Relaxed structures: Pm-3m TiIr3(100) on I41md NbAs(001)

4 cells of TiIr3(100) on 5 of NbAs(001), with [001] along [2-10]; the film is strained by +0.5% and +0.5% in the plane and −0.4% along its normal. The learned potential PET-MAD placed the film on the substrate, for up to three pairs of terminations. DFT then relaxed up to 6 Å on each side of the interface, with the rest of the substrate held and the rest of the film rigid, and the same atoms of each slab alone.

The interface (20 As, 36 Ir, 20 Nb and 12 Ti atoms), relaxed in r2SCAN+rVV10:
88
Lattice="3.4535 6.9071 0 -6.9071 3.4535 0 0 0 34.56" pbc="T T F"
As -1.729 1.72 6.615
As -5.183 5.173 6.615
As -1.729 5.173 6.615
As 1.724 5.173 6.615
As -1.729 8.627 6.615
Nb -3.453 3.447 7.539
Nb 0 3.447 7.539
Nb -3.453 6.901 7.539
Nb 0 6.901 7.539
Nb -3.453 10.354 7.539
As 0.001 1.72 9.538
As -3.453 5.173 9.538
As 0.001 5.173 9.538
As -3.453 8.627 9.538
As 0.001 8.627 9.538
Nb -5.179 3.448 10.511
Nb -1.725 3.448 10.511
Nb -5.179 6.902 10.511
Nb -1.725 6.902 10.511
Nb 1.728 6.902 10.511
As 0 0.001 12.47
As -3.456 3.442 12.472
As 0.003 3.446 12.466
As -3.451 6.905 12.463
As 0.005 6.909 12.47
Nb -5.185 5.173 13.431
Nb -1.727 5.173 13.406
Nb 1.738 5.177 13.419
Nb -1.724 8.63 13.449
Nb -1.723 1.73 13.453
As -5.2 3.46 15.43
As -1.767 3.484 15.417
As -5.139 6.909 15.379
As -1.751 6.864 15.385
As 1.779 6.901 15.415
Nb -3.485 5.147 16.341
Nb 0.053 5.179 16.338
Nb -0.037 1.818 16.379
Nb 0.007 8.537 16.445
Nb -3.426 8.633 16.357
Ir 1.932 7.351 18.288
Ir -2.359 3.053 18.399
Ir -1.549 9.113 18.44
Ir 0.201 3.917 18.545
Ir -5.75 4.774 18.516
Ir -0.642 6.503 18.464
Ir -4.114 8.179 18.647
Ir -3.23 5.64 18.693
Ir -0.658 2.1 20.304
Ir 1.048 5.684 20.335
Ti 0.256 8.247 20.308
Ir -4.052 3.847 20.363
Ti -1.454 4.741 20.425
Ti -5.02 6.454 20.445
Ir -2.318 7.412 20.358
Ti -3.256 9.963 20.413
Ir -2.357 3.026 22.285
Ir 0.22 3.896 22.28
Ir -5.816 4.757 22.285
Ir -3.223 5.634 22.28
Ir -0.636 6.497 22.303
Ir 1.951 7.352 22.286
Ir -4.092 8.228 22.279
Ir -1.492 9.082 22.305
Ti -1.501 4.765 24.139
Ti -4.955 6.492 24.139
Ti 0.225 8.218 24.139
Ti -3.228 9.945 24.139
Ir -0.635 2.175 24.202
Ir -4.088 3.901 24.202
Ir 1.092 5.628 24.202
Ir -2.362 7.355 24.202
Ir -2.359 3.035 26.118
Ir 0.232 3.901 26.119
Ir -5.813 4.762 26.118
Ir -3.222 5.628 26.119
Ir -0.633 6.489 26.118
Ir 1.958 7.354 26.119
Ir -4.086 8.215 26.118
Ir -1.495 9.081 26.119
Ti -1.499 4.766 27.899
Ti -4.952 6.493 27.899
Ti 0.228 8.219 27.899
Ti -3.225 9.946 27.899
Ir -0.629 2.171 28.004
Ir -4.082 3.898 28.004
Ir 1.098 5.624 28.004
Ir -2.355 7.351 28.004

The strained slab of Pm-3m TiIr3(100) alone (36 Ir and 12 Ti atoms), relaxed in r2SCAN+rVV10:
48
Lattice="3.4535 6.9071 0 -6.9071 3.4535 0 0 0 23.04" pbc="T T F"
Ir -2.349 3.046 6.788
Ir 0.242 3.906 6.788
Ir -5.803 4.773 6.788
Ir -3.211 5.633 6.788
Ir -0.622 6.499 6.788
Ir 1.969 7.359 6.788
Ir -4.076 8.226 6.788
Ir -1.484 9.086 6.788
Ir -0.622 2.18 8.593
Ir -4.075 3.907 8.593
Ti -1.486 4.771 8.602
Ir 1.105 5.634 8.593
Ti -4.939 6.498 8.602
Ir -2.349 7.361 8.593
Ti 0.241 8.225 8.602
Ti -3.213 9.951 8.602
Ir -2.349 3.044 10.541
Ir 0.241 3.908 10.541
Ir -5.803 4.771 10.541
Ir -3.213 5.635 10.541
Ir -0.623 6.497 10.541
Ir 1.967 7.361 10.541
Ir -4.076 8.224 10.541
Ir -1.486 9.088 10.541
Ir -0.622 2.181 12.445
Ir -4.076 3.908 12.445
Ti -1.489 4.771 12.383
Ir 1.105 5.634 12.445
Ti -4.942 6.498 12.383
Ir -2.349 7.361 12.445
Ti 0.238 8.225 12.383
Ti -3.215 9.951 12.383
Ir -2.347 3.041 14.361
Ir 0.244 3.907 14.363
Ir -5.8 4.768 14.361
Ir -3.209 5.634 14.363
Ir -0.62 6.495 14.361
Ir 1.971 7.361 14.363
Ir -4.073 8.222 14.361
Ir -1.482 9.088 14.363
Ti -1.486 4.772 16.142
Ti -4.939 6.499 16.142
Ti 0.241 8.226 16.142
Ti -3.213 9.953 16.142
Ir -0.616 2.177 16.247
Ir -4.07 3.904 16.247
Ir 1.111 5.631 16.247
Ir -2.343 7.358 16.247

The interface (20 As, 36 Ir, 20 Nb and 12 Ti atoms), relaxed in r2SCAN+rVV10:
88
Lattice="3.4535 6.9071 0 -6.9071 3.4535 0 0 0 34.56" pbc="T T F"
As -1.729 1.72 6.645
As -5.183 5.173 6.645
As -1.729 5.173 6.645
As 1.724 5.173 6.645
As -1.729 8.627 6.645
Nb -3.453 3.447 7.569
Nb 0 3.447 7.569
Nb -3.453 6.901 7.569
Nb 0 6.901 7.569
Nb -3.453 10.354 7.569
As 0.001 1.72 9.568
As -3.453 5.173 9.568
As 0.001 5.173 9.568
As -3.453 8.627 9.568
As 0.001 8.627 9.568
Nb -5.179 3.448 10.541
Nb -1.725 3.448 10.541
Nb -5.179 6.902 10.541
Nb -1.725 6.902 10.541
Nb 1.728 6.902 10.541
As -0.009 3.449 12.493
As -3.449 3.454 12.498
As -3.453 6.902 12.499
As 0.013 6.901 12.492
As -3.455 10.351 12.498
Nb -1.726 1.722 13.481
Nb -5.199 5.18 13.458
Nb -1.726 5.186 13.451
Nb 1.729 5.164 13.452
Nb -1.705 8.626 13.454
As -5.177 3.447 15.43
As -1.722 3.519 15.441
As 1.727 6.833 15.439
As -1.652 6.916 15.445
As 1.653 3.437 15.451
Nb -0.079 1.612 16.347
Nb -3.37 1.829 16.344
Nb -3.539 5.247 16.318
Nb -3.363 8.558 16.324
Nb -0.001 5.179 16.409
Ir -5.173 3.464 18.341
Ir -1.716 1.738 18.479
Ir -3.446 6.922 18.513
Ti 0.998 2.634 18.621
Ti -2.563 4.245 18.621
Ti 2.574 6.143 18.621
Ti -0.982 7.753 18.628
Ir 0.007 5.192 18.762
Ir 0.035 0.878 20.394
Ir -3.473 2.6 20.394
Ir -0.861 3.412 20.406
Ir 1.785 4.323 20.421
Ir -4.307 5.162 20.405
Ir -1.77 6.061 20.423
Ir 0.877 6.973 20.407
Ir -2.586 8.677 20.407
Ir -5.173 3.466 22.346
Ir 0.008 5.193 22.35
Ir -1.719 1.739 22.358
Ti 0.872 2.598 22.369
Ti -2.584 4.322 22.37
Ti 2.6 6.063 22.371
Ir -3.446 6.919 22.366
Ti -0.856 7.786 22.369
Ir 0.007 0.875 24.244
Ir -3.446 2.602 24.244
Ir -0.855 3.466 24.244
Ir 1.734 4.328 24.244
Ir -4.309 5.193 24.244
Ir -1.719 6.055 24.244
Ir 0.871 6.919 24.244
Ir -2.582 8.646 24.244
Ir -1.721 1.739 26.183
Ti 0.872 2.604 26.166
Ir -5.174 3.465 26.183
Ti -2.582 4.331 26.166
Ir 0.006 5.192 26.183
Ti 2.599 6.058 26.166
Ir -3.447 6.919 26.183
Ti -0.855 7.785 26.166
Ir 0.009 0.88 27.975
Ir -3.444 2.606 27.975
Ir -0.851 3.462 27.976
Ir 1.736 4.333 27.975
Ir -4.304 5.189 27.976
Ir -1.718 6.06 27.975
Ir 0.876 6.916 27.976
Ir -2.578 8.643 27.976

The strained slab of Pm-3m TiIr3(100) alone (36 Ir and 12 Ti atoms), relaxed in r2SCAN+rVV10:
48
Lattice="3.4535 6.9071 0 -6.9071 3.4535 0 0 0 23.04" pbc="T T F"
Ir -1.719 1.741 6.838
Ir -5.173 3.468 6.838
Ir 0.008 5.194 6.838
Ir -3.446 6.921 6.838
Ti 0.868 2.608 6.945
Ti -2.585 4.334 6.945
Ti 2.595 6.061 6.945
Ti -0.859 7.788 6.945
Ir 0.007 0.879 8.686
Ir -3.447 2.605 8.686
Ir -0.857 3.469 8.686
Ir 1.733 4.332 8.686
Ir -4.311 5.196 8.686
Ir -1.72 6.059 8.686
Ir 0.87 6.923 8.686
Ir -2.584 8.649 8.686
Ir -1.72 1.742 10.619
Ir -5.174 3.469 10.619
Ir 0.007 5.196 10.619
Ir -3.447 6.923 10.619
Ti 0.87 2.606 10.667
Ti -2.584 4.333 10.667
Ti 2.597 6.059 10.667
Ti -0.857 7.786 10.667
Ir 0.006 0.878 12.516
Ir -3.447 2.605 12.516
Ir -0.856 3.469 12.516
Ir 1.733 4.332 12.516
Ir -4.31 5.196 12.516
Ir -1.72 6.059 12.516
Ir 0.87 6.923 12.516
Ir -2.583 8.65 12.516
Ti 0.871 2.608 14.438
Ti -2.583 4.335 14.438
Ti 2.598 6.062 14.438
Ti -0.856 7.788 14.438
Ir -1.721 1.742 14.455
Ir -5.175 3.469 14.455
Ir 0.005 5.196 14.455
Ir -3.448 6.922 14.455
Ir 0.008 0.883 16.247
Ir -3.445 2.61 16.247
Ir -0.852 3.466 16.248
Ir 1.735 4.337 16.247
Ir -4.305 5.192 16.248
Ir -1.718 6.063 16.247
Ir 0.875 6.919 16.248
Ir -2.578 8.646 16.248
